Relaxed structures: amorphous Hf59Zr23Mg10Ti8 oxide

A learned potential made each cell by melting and quenching, and DFT then relaxed it at 0 K.

A cell of the glass, with its volume free (Hf20Mg3O65Ti3Zr8), relaxed in r2SCAN+rVV10:
99
Lattice="10.6409 0 0 0 10.6409 0 0 0 10.6409" pbc="T T T"
O 6.11 0.495 0.103
Hf 7.02 4.252 0.082
O 9.043 7.246 0.074
Hf 4.84 2.177 0.184
O 4.899 4.232 0.27
O 4.864 7.574 0.339
O 2.328 5.563 0.404
O 3.689 0.244 0.468
O 2.837 2.742 0.536
O 0.401 1.602 0.779
O 8.754 0.373 0.984
Ti 3.585 6.681 1.181
O 2.341 8.026 1.229
O 7.428 8.901 1.338
O 6.71 2.604 1.562
O 7.496 5.234 1.824
O 0.185 6.532 1.823
Zr 6.958 0.287 2.019
O 1.475 10.336 1.952
Zr 8.406 7.236 2.063
Zr 1.819 2.612 2.265
O 9.86 8.861 2.269
Hf 10.167 0.273 2.449
O 5.239 9.842 2.445
Mg 3.407 10.517 2.415
O 9.636 3.782 2.658
Hf 1.092 8.315 2.84
O 4.047 6.67 3.002
O 3.388 1.719 3.051
O 2.034 4.392 3.111
Hf 7.72 3.578 3.183
Hf 0.153 5.203 3.441
O 8.395 0.288 3.517
O 0.444 1.761 3.606
O 6.836 7.466 3.671
O 9.234 6.421 3.819
Hf 5.064 8.393 3.846
O 2.98 9.209 3.877
O 6.39 1.929 4.007
O 1.393 6.822 4.134
O 0.491 9.781 4.266
Mg 4.526 2.349 4.457
O 7.305 4.767 4.776
Hf 3.105 5.921 4.765
O 8.707 2.666 4.922
O 5.96 9.818 5.046
O 4.092 4.217 5.184
Hf 7.555 0.796 5.324
O 0.384 4.271 5.33
Hf 7.912 6.767 5.302
Ti 1.927 9.939 5.335
Hf 0.069 2.203 5.545
O 8.969 8.403 5.542
O 4.289 7.381 5.565
O 1.739 1.016 6.047
O 9.55 0.65 6.05
O 4.285 1.81 6.334
Zr 8.022 3.831 6.513
O 3.545 9.708 6.526
O 2.074 6.229 6.578
O 1.09 8.987 6.77
O 8.905 5.647 6.855
O 6.706 7.349 6.912
Hf 5.713 9.18 6.948
Hf 9.689 9.474 6.919
O 7.097 2.062 6.978
O 7.483 10.205 7.012
Hf 4.401 3.64 7.105
O 6.189 4.676 7.152
O 9.96 3.089 7.386
Zr 0.612 4.859 7.418
O 2.39 3.797 7.503
Hf 2.748 7.912 7.545
Hf 3.124 0.802 7.728
Ti 5.74 6.227 8.181
O 5.137 0.081 8.256
O 4.715 7.94 8.322
O 4.176 5.292 8.5
O 9.157 8.473 8.471
Hf 7.036 0.874 8.709
Mg 8.719 6.602 8.704
O 10.563 6.081 8.847
O 1.33 1.105 8.855
O 3.925 2.396 8.924
O 2.96 9.729 9.037
O 9.013 0.578 9.073
O 2.141 7.285 9.216
O 6.871 9.324 9.337
O 0.881 3.861 9.446
O 6.977 5.892 9.434
O 6.388 2.659 9.492
Zr 10.221 2.33 9.602
Hf 2.842 4.145 9.69
O 8.784 3.593 10.058
Zr 4.919 9.405 10.084
Hf 8.722 9.293 10.323
O 0.27 9.108 10.364
Hf 0.636 7.021 10.477
Zr 1.678 10.543 10.47

A cell of the glass, with its volume free (Hf21Mg4O66Ti2Zr8), relaxed in r2SCAN+rVV10:
101
Lattice="10.6913 0 0 0 10.6913 0 0 0 10.6913" pbc="T T T"
O 6.861 1.418 0.017
O 0.536 0.028 0.297
O 2.575 1.363 0.269
O 2.646 8.661 0.261
Mg 5.177 8.898 0.425
O 10.544 8.032 0.55
Zr 4.465 1.576 0.741
O 8.753 10.412 0.789
O 3.833 5.165 0.936
Mg 0.92 1.938 1
O 6.932 7.588 0.965
O 0.932 3.909 1.158
Hf 5.732 5.909 1.402
Ti 10.36 9.506 1.413
O 9.367 5.428 1.681
O 1.844 6.497 1.843
O 4.433 7.52 1.799
Hf 7.498 0.812 1.89
O 6.53 4.048 1.93
O 6.027 9.881 1.921
Mg 10.54 6.908 2.239
O 3.57 2.806 2.328
Hf 2.457 4.482 2.319
O 5.653 1.526 2.587
O 8.656 2.251 2.735
O 9.233 8.406 2.829
O 1.026 9.25 2.821
Zr 2.847 8.031 2.885
O 0.925 1.615 2.96
O 3.424 10.038 2.955
O 6.884 6.264 3.106
Zr 7.12 8.317 3.066
Hf 8.235 4.598 3.177
Zr 5.293 3.339 3.497
O 4.314 5.121 3.514
O 7.489 10.466 3.688
Hf 5.234 10.589 3.921
Zr 1.809 0.172 4.01
O 10.106 3.957 3.99
O 0.51 7.031 4.106
Hf 10.022 2.004 4.227
O 1.904 4.655 4.322
O 9.991 10.626 4.257
O 5.584 8.745 4.352
O 7.037 3.655 4.588
O 8.803 5.837 4.699
O 3.171 7.324 4.738
Hf 10.127 8.605 4.758
O 3.59 0.818 4.935
O 8.07 8.349 5.2
Zr 0.137 5.402 5.263
O 6.262 1.051 5.414
Hf 3.51 5.197 5.448
O 4.655 3.369 5.484
O 1.46 9.348 5.578
O 1.136 1.371 5.749
Hf 8.018 10.596 5.679
O 8.86 1.828 5.971
Zr 6.57 2.895 6.48
Hf 8.152 6.514 6.462
Hf 3.23 1.861 6.629
Hf 2.718 8.04 6.576
O 9.681 9.685 6.554
O 1.81 6.165 6.66
O 10.015 6.989 6.658
O 0.106 4.082 6.841
O 4.39 6.453 6.821
O 2.798 3.759 6.934
O 8.155 4.461 7.02
O 4.119 9.245 7.235
Zr 0.535 10.679 7.224
O 7.227 10.41 7.534
O 4.931 1.521 7.611
O 6.788 6.999 7.923
Hf 9.423 3.044 7.985
O 5.747 4.212 7.994
O 2.303 0.778 8.113
Hf 1.607 4.752 8.186
O 7.486 2.205 8.255
O 1.357 8.997 8.312
Hf 5.33 10.347 8.253
O 9.895 1.007 8.471
Ti 5.112 5.942 8.458
O 3.376 5.393 9.007
Mg 10.584 7.737 9.133
O 0.394 3.532 9.24
O 9.001 8.913 9.19
Hf 8.232 0.028 9.391
O 9.174 6.309 9.511
Hf 6.653 3.422 9.731
O 1.069 6.128 9.716
Hf 7.562 7.503 9.735
O 6.575 9.435 9.701
O 4.754 7.32 9.801
Hf 2.257 10.322 9.934
O 8.73 3.601 9.963
O 4.344 10.543 10.062
O 6.478 5.448 10.178
O 4.805 3.05 10.33
Hf 10.154 4.879 10.604
Hf 2.924 6.669 10.622

A cell of the glass, with its volume free (Hf20Mg3O65Ti3Zr8), relaxed in r2SCAN+rVV10:
99
Lattice="10.7045 0 0 0 10.7045 0 0 0 10.7045" pbc="T T T"
Hf 5.419 1.428 0.236
O 3.698 0.008 0.439
O 8.431 4.017 0.402
O 3.888 7.774 0.572
Mg 8 9.501 0.558
O 9.363 8.175 0.77
O 3.61 2.59 0.912
O 3.071 5.269 0.9
O 5.679 5.6 1.141
O 0.985 2.441 1.223
O 0.343 4.96 1.154
O 1.083 7.881 1.223
Ti 4.608 9.27 1.336
Mg 10.001 1.233 1.392
O 6.09 2.866 1.49
O 0.775 10.503 1.617
Hf 2.407 1.015 1.701
O 6.346 8.574 1.713
Hf 10.105 6.729 1.879
O 5.619 0.27 1.959
Hf 7.697 3.893 2.213
Zr 2.742 7.027 2.17
Hf 4.391 4.133 2.319
O 8.664 10.511 2.298
O 8.205 5.901 2.35
O 9.316 2.668 2.608
O 3.553 8.942 2.787
Hf 0.569 3.975 2.948
Zr 6.355 6.673 2.891
O 4.233 6.128 3.148
O 2.5 3.664 3.183
Mg 10.469 9.638 3.212
O 6.132 4.588 3.291
O 1.26 6.186 3.307
Hf 6.944 10.176 3.258
O 2.793 0.734 3.618
O 9.882 7.801 3.56
O 7.095 8.32 4.082
O 0.592 2.3 4.179
O 10.146 5.006 4.317
O 4.48 3.126 4.366
Hf 9.227 1.948 4.541
O 7.877 3.624 4.53
O 7.347 0.953 4.631
O 1.255 9.082 4.56
O 5.337 9.992 4.677
O 9.853 0.05 4.755
Hf 2.619 2.368 4.935
Hf 3.227 9.667 4.886
O 6.249 6.217 5.044
Hf 0.264 6.923 5.018
Hf 5.911 4.223 5.333
O 3.915 7.9 5.404
Zr 5.859 8.064 5.719
Ti 8.843 4.61 5.87
O 3.785 0.932 6.097
Zr 5.885 0.656 6.163
O 9.726 3.013 6.219
O 9.502 6.283 6.331
Hf 0.294 10.295 6.267
O 1.896 3.654 6.393
O 1.67 6.546 6.55
O 1.475 1.251 6.604
O 5.957 2.564 6.607
O 10.59 8.433 6.825
O 2.304 9.62 6.822
O 4.537 4.686 6.853
O 7.429 4.531 6.953
O 7.266 7.915 7.21
O 5.092 9.629 7.273
O 7.315 0.232 7.514
Hf 2.691 5.098 7.555
O 10.052 0.636 7.725
Zr 0.416 2.669 7.776
Hf 1.793 8.036 8.029
Zr 9.138 7.452 8.078
Zr 2.863 0.551 8.174
Hf 5.357 3.392 8.352
Hf 6.511 9.202 8.636
O 3.183 6.791 8.724
O 1.104 4.427 8.813
O 4.505 1.542 8.931
O 9.342 2.848 8.863
Hf 8.466 0.964 8.983
O 8.917 5.79 9.09
O 8.524 9.11 9.139
O 1.769 1.94 9.19
O 0.248 7.689 9.237
O 3.682 4.242 9.283
O 6.232 4.92 9.323
O 1.816 9.768 9.286
Ti 8.075 4.25 9.419
O 6.871 2.413 9.465
O 5.828 7.709 9.646
Hf 4.742 6.139 10.16
O 6.689 10.622 10.215
O 9.592 0.224 10.505
Zr 1.905 3.838 10.605
Hf 0.234 9.223 10.628

A cell of the glass, with its volume free (Hf20Mg4O66Ti3Zr8), relaxed in r2SCAN+rVV10:
101
Lattice="10.7059 0 0 0 10.7059 0 0 0 10.7059" pbc="T T T"
O 3.202 8.57 0.026
O 8.829 0.708 0.134
Hf 5.362 4.652 0.486
Hf 9.391 7.259 0.542
O 9.805 5.215 0.62
O 3.392 0.581 0.741
O 0.534 0.191 0.861
O 0.656 8.008 0.909
O 7.553 8.136 0.912
O 6.093 2.912 1.178
O 1.455 3.823 1.383
Hf 1.841 1.695 1.516
Hf 3.067 7.016 1.456
Hf 4.426 9.81 1.505
O 8.547 2.86 1.58
O 7.077 0.157 1.805
O 3.913 5.147 1.764
O 4.974 7.75 1.824
Ti 8.789 0.79 2.123
O 6.577 5.267 2.18
Hf 10.203 4.091 2.267
Hf 0.873 9.483 2.349
O 9.099 7.19 2.567
O 2.869 8.861 2.647
O 10.64 2.119 2.685
Zr 6.751 7.26 2.702
O 3.196 2.452 2.805
O 9.637 10.006 2.845
Hf 7.071 3.37 3.089
O 2.225 6.384 3.123
Hf 2.747 4.318 3.233
O 1.669 0.434 3.274
O 4.66 10.487 3.455
O 8.797 4.425 3.618
O 8.105 1.537 3.7
O 0.743 4.601 3.864
O 7.303 9.135 3.907
O 0.612 8.357 4.046
O 5.6 2.2 4.102
Hf 6.517 0.301 4.264
Mg 3.294 1.16 4.319
Zr 9.283 8.334 4.295
O 5.271 7.54 4.429
Ti 0.399 1.585 4.457
O 7.651 6.755 4.567
Hf 3.757 8.89 4.662
O 3.916 4.52 4.791
Hf 1.233 6.476 4.895
O 1.848 2.386 5.216
O 6.958 4.071 5.223
O 10.564 0.069 5.402
O 10.031 6.642 5.416
Hf 8.634 5.173 5.519
O 10.014 2.592 5.623
O 2.786 7.495 5.65
O 2.734 10.336 5.686
O 5.457 9.748 5.841
Zr 5.167 3.453 5.865
Hf 6.614 7.98 5.906
O 7.208 0.853 6.133
O 8.515 8.83 6.192
Mg 9.083 0.943 6.429
O 1.798 5.141 6.389
Hf 0.793 3.449 6.824
O 4.684 1.813 6.914
Mg 3.522 6.173 6.952
O 7.754 6.475 7.019
Zr 1.145 10.316 6.971
O 9.644 4.509 7.203
O 5.068 4.777 7.389
O 5.318 7.353 7.426
O 0.365 8.498 7.495
Hf 5.826 0.342 7.555
O 1.062 1.609 7.705
O 9.693 0.059 8.052
Hf 9.112 8.128 8.061
O 2.947 7.464 8.4
O 4.2 10.197 8.43
Hf 6.434 5.826 8.451
O 7.043 9.085 8.454
O 0.964 4.238 8.827
O 1.478 10.165 9.108
Zr 9.688 4.85 9.215
O 10.563 6.759 9.207
Hf 4.631 8.352 9.153
O 6.705 1.018 9.297
O 8.24 6.479 9.445
Mg 3.007 0.706 9.504
Zr 1.412 8.039 9.474
Zr 10.629 0.928 9.618
O 9.412 2.814 9.571
O 6.917 4.175 9.633
O 9.368 8.92 9.942
O 5.335 6.448 10.019
O 3.853 3.811 10.093
O 1.652 2.115 10.205
Ti 2.124 4.212 10.284
Zr 7.506 9.825 10.389
Hf 7.566 2.423 10.459
O 2.164 6.048 10.58
O 5.537 9.543 10.601

A cell of the glass, with its volume free (Hf21Mg3O67Ti3Zr8), relaxed in r2SCAN+rVV10:
102
Lattice="10.7291 0 0 0 10.7291 0 0 0 10.7291" pbc="T T T"
O 10.589 8.496 0.247
O 10.156 3.081 0.419
Hf 9.11 4.84 0.449
O 5.261 5.975 0.45
Hf 8.838 1.432 0.699
Zr 2.611 4.357 0.719
O 7.638 3.178 0.784
O 10.315 0.078 0.872
Hf 6.075 10.085 0.872
Hf 3.275 1.189 0.965
O 4.287 3.185 1.006
O 0.725 5.404 0.971
O 8.058 6.661 0.967
O 4.64 8.449 1.263
O 1.841 2.651 1.49
O 2.239 10.418 1.703
O 1.898 7.787 1.891
O 7.214 0.772 2.082
Hf 6.244 6.847 2.054
Zr 0.529 9.409 2.11
O 6.264 4.696 2.204
O 4.666 0.24 2.299
O 6.926 8.866 2.347
Mg 0.104 3.198 2.354
O 9.126 4.66 2.462
O 3.008 5.225 2.569
O 9.347 2.012 2.76
Mg 4.507 3.975 2.93
Hf 1.166 6.213 2.943
Hf 3.538 9.185 2.952
Hf 7.597 3.233 3.052
O 10.179 7.334 3.092
O 9.78 10.025 3.314
O 4.518 7.369 3.505
O 5.635 2.576 3.605
O 7.524 6.683 3.643
Hf 8.43 8.571 3.659
Hf 6.109 0.549 3.914
O 0.46 4.438 3.974
O 1.821 9.49 4.102
Zr 9.193 5.764 4.398
O 0.851 1.253 4.529
O 4.76 9.783 4.459
Hf 9.418 0.888 4.632
O 3.183 3.256 4.647
Ti 3.672 6.225 4.594
O 7.653 1.837 4.74
O 8.006 4.244 4.743
O 5.096 5.038 4.726
O 1.923 6.653 4.673
O 7.656 10.042 4.862
Hf 1.339 3.065 5.428
O 8.99 7.694 5.427
Hf 5.037 3.145 5.593
O 5.301 1.142 5.744
O 9.965 2.544 5.856
Hf 1.306 10.501 5.897
O 6.191 8.134 6.103
O 10.021 10.283 6.12
O 9.435 5.383 6.482
O 3.806 6.523 6.453
Zr 5.014 9.806 6.515
O 6.475 4.23 6.746
O 2.996 9.729 6.683
Zr 8.441 3.436 6.769
Hf 8.073 8.85 6.797
O 1.997 1.675 6.923
O 1.331 4.58 6.892
Zr 5.869 6.189 6.863
O 3.873 3.797 7.183
O 6.787 10.273 7.6
Ti 10.594 5.332 7.841
O 7.518 6.993 7.795
O 7.526 2.071 7.936
O 4.482 0.645 8.042
Hf 2.934 5.477 8.037
O 1.016 10.004 8.202
Hf 3.384 2.31 8.412
O 9.919 3.768 8.406
O 1.256 6.636 8.353
O 4.538 8.682 8.403
O 4.914 5.955 8.637
Ti 6.372 1.033 8.727
O 8.964 8.843 8.701
Zr 2.984 9.993 8.811
O 9.689 1.179 9.45
O 5.272 2.695 9.381
O 2.206 3.757 9.374
Mg 0.399 2.536 9.495
Zr 10.311 10.076 9.541
O 9.938 6.176 9.684
Hf 8.031 7.249 9.712
O 2.287 1.163 9.812
O 7.543 5.103 9.788
Hf 4.472 7.572 10.104
O 2.556 8.51 10.087
O 2.929 6.033 10.178
O 7.267 0.465 10.28
O 6.486 8.396 10.319
Hf 1.091 7.05 10.383
O 4.488 0.015 10.486
Hf 6.018 4.132 10.715

A cell of the glass, with its volume free (Hf21Mg4O68Ti3Zr8), relaxed in r2SCAN+rVV10:
104
Lattice="10.9014 0 0 0 10.9014 0 0 0 10.9014" pbc="T T T"
O 10.382 4.856 0.2
O 9.358 0.65 0.348
Hf 6.007 2.355 0.262
O 3.118 4.809 0.306
Hf 0.497 0.544 0.423
O 8.017 3.024 0.44
Zr 1.277 3.743 0.423
Zr 2.248 8.538 0.426
O 6.782 10.087 0.533
O 2.072 1.914 0.696
Hf 9.803 6.755 0.844
O 4.799 0.817 0.91
O 8.75 8.467 0.927
O 5.694 4.224 1.145
Hf 6.809 7.876 1.142
O 7.895 6.096 1.217
O 0.638 7.591 1.415
O 2.135 10.37 1.437
O 3.11 7.24 1.71
O 10.846 2.537 1.88
Hf 8.949 1.568 2.078
O 6.841 1.835 2.095
Hf 4.001 5.081 2.077
Hf 3.147 1.1 2.159
O 1.567 4.686 2.312
O 5.552 8.887 2.405
Hf 6.183 10.835 2.432
O 10.504 0.071 2.509
Hf 7.183 4.698 2.517
O 5.63 6.38 2.459
O 3.856 3.083 2.572
O 10.206 5.91 2.816
O 8.756 3.501 2.988
Hf 1.464 6.623 3.026
O 8.039 0.062 3.293
Hf 10.717 3.887 3.338
O 4.669 0.64 3.548
O 3.311 6.13 3.829
Hf 4.696 7.706 3.88
O 8.78 8.113 3.879
O 2.262 1.498 3.965
Zr 9.632 9.842 3.974
O 7.835 5.842 4.104
O 6.009 4.073 4.152
O 0.463 7.908 4.291
O 3.165 8.97 4.399
Zr 4.543 2.716 4.529
O 10.435 2.542 4.821
O 0.585 5.298 4.773
Hf 9.666 6.581 4.783
O 5.73 9.352 4.987
O 3.366 3.959 5.306
O 0.227 10.264 5.322
Mg 4.264 10.633 5.266
Zr 1.034 1.266 5.475
O 5.549 6.858 5.504
Hf 1.681 8.83 5.676
Hf 6.755 5.27 5.765
O 8.493 9.832 5.953
O 4.997 1.444 6.058
O 8.867 4.866 6.078
Hf 1.953 4.913 6.288
O 2.579 10.784 6.344
Mg 9.103 2.81 6.378
O 2.33 6.988 6.383
Zr 6.545 8.575 6.594
O 1.699 2.684 6.734
O 10.206 7.311 6.861
O 7.711 1.523 6.991
O 6.176 3.857 7.014
O 10.302 1.205 7.152
O 7.385 6.719 7.315
Ti 8.733 10.895 7.353
O 0.402 4.777 7.648
O 4.789 8.586 7.692
Hf 5.908 2.006 7.776
O 3.231 5.222 7.819
O 1.758 8.955 7.777
Zr 9.441 5.643 7.918
O 6.982 9.979 8.081
Hf 3.31 7.257 8.248
O 9.409 3.41 8.327
Hf 0.489 2.652 8.36
Hf 2.745 10.666 8.4
O 4.535 0.541 8.494
O 9.466 9.841 8.747
Zr 0.013 8.429 8.768
Mg 6.548 6.32 9.147
O 1.351 0.849 9.188
O 5.032 3.19 9.447
O 2.039 3.588 9.405
Ti 3.742 4.489 9.463
O 8.094 5.139 9.474
O 4.627 6.171 9.463
O 6.651 1.163 9.641
O 9.916 6.984 9.642
Hf 5.662 10.072 9.635
O 1.85 7.318 9.663
O 3.609 9.426 9.906
O 6.357 8.018 10.144
Ti 9.14 3.751 10.192
O 10.721 2.525 10.295
O 0.523 9.551 10.461
Mg 8.62 9.956 10.571
